Relaxed structures: P63/mmc Zr(0001) on Fm-3m Ir2P(100)

5 cells of Zr(0001) on 3 of Ir2P(100), with [1-100] along [001]; the film is strained by +2.5% and −1.3% in the plane and −0.5% along its normal. The learned potential PET-MAD placed the film on the substrate, for up to three pairs of terminations. DFT then relaxed up to 6 Å on each side of the interface, with the rest of the substrate held and the rest of the film rigid, and the same atoms of each slab alone.

The interface (Ir30P15Zr25), relaxed in r2SCAN+rVV10:
70
Lattice="3.911 3.911 0 -7.822 3.911 0 0 0 38.4" pbc="T T F"
P -1.955 1.954 6.922
P -5.866 5.864 6.922
P -1.955 5.864 6.922
Ir 0.002 1.954 8.169
Ir -5.864 3.909 8.168
Ir -1.953 3.909 8.168
Ir 1.958 3.909 8.168
Ir -3.909 5.865 8.169
Ir 0.002 5.865 8.169
P -7.82 3.911 9.551
P -3.909 3.911 9.551
P 0.002 3.911 9.551
Ir -3.909 1.955 10.934
Ir 0.002 1.955 10.934
Ir -5.864 3.91 10.934
Ir -1.953 3.91 10.934
Ir 1.958 3.91 10.934
Ir -3.909 5.866 10.934
P -1.956 1.956 12.304
P 1.956 1.956 12.304
P -1.956 5.867 12.304
Ir -3.911 1.956 13.687
Ir 0 1.956 13.687
Ir -5.867 3.911 13.687
Ir -1.956 3.911 13.687
Ir 1.956 3.911 13.687
Ir -3.911 5.867 13.687
P 0.001 0.001 15.077
P -3.908 3.904 15.083
P -0.008 3.915 15.084
Ir -0.001 1.959 16.442
Ir -5.864 3.914 16.44
Ir 1.953 3.908 16.446
Ir -1.966 3.897 16.485
Ir -3.914 5.866 16.45
Ir -0.018 5.859 16.488
P -1.98 1.958 17.846
P 1.953 1.959 17.84
P -1.96 5.845 17.85
Ir -0.017 1.952 19.212
Ir -5.885 3.901 19.211
Ir 1.946 3.93 19.231
Ir -3.906 5.87 19.235
Ir -3.891 2.043 19.377
Ir -1.881 3.938 19.364
Zr 0.001 0.03 21.084
Zr 0.552 3.341 21.33
Zr -4.528 4.499 21.341
Zr -2.297 2.261 21.478
Zr -1.684 5.556 21.463
Zr 2.611 2.644 23.917
Zr -0.503 1.788 24.001
Zr -6.052 3.413 24.003
Zr -2.896 4.155 24.022
Zr 0.213 4.94 24.021
Zr 0.025 0.06 26.54
Zr -2.322 2.406 26.54
Zr 0.807 3.188 26.54
Zr -4.669 4.753 26.54
Zr -1.54 5.535 26.54
Zr -0.546 1.838 29.137
Zr 2.583 2.621 29.137
Zr -6.021 3.403 29.137
Zr -2.892 4.185 29.137
Zr 0.236 4.967 29.137
Zr 0.008 0.063 31.553
Zr -2.339 2.409 31.553
Zr 0.79 3.192 31.553
Zr -4.685 4.756 31.553
Zr -1.556 5.538 31.553

The strained slab of P63/mmc Zr(0001) alone (Zr25), relaxed in r2SCAN+rVV10:
25
Lattice="3.911 3.911 0 -7.822 3.911 0 0 0 23.04" pbc="T T F"
Zr -0.001 0.049 6.492
Zr -2.348 2.396 6.492
Zr 0.781 3.178 6.492
Zr -4.695 4.743 6.492
Zr -1.566 5.525 6.492
Zr -0.616 1.79 8.893
Zr 2.513 2.572 8.893
Zr -6.091 3.355 8.893
Zr -2.962 4.137 8.893
Zr 0.167 4.919 8.893
Zr -0.02 0.039 11.516
Zr -2.367 2.385 11.516
Zr 0.762 3.168 11.516
Zr -4.713 4.732 11.516
Zr -1.585 5.514 11.516
Zr -0.59 1.818 14.114
Zr 2.538 2.6 14.114
Zr -6.066 3.382 14.114
Zr -2.937 4.164 14.114
Zr 0.192 4.947 14.114
Zr -0.037 0.042 16.53
Zr -2.383 2.389 16.53
Zr 0.746 3.171 16.53
Zr -4.73 4.735 16.53
Zr -1.601 5.517 16.53
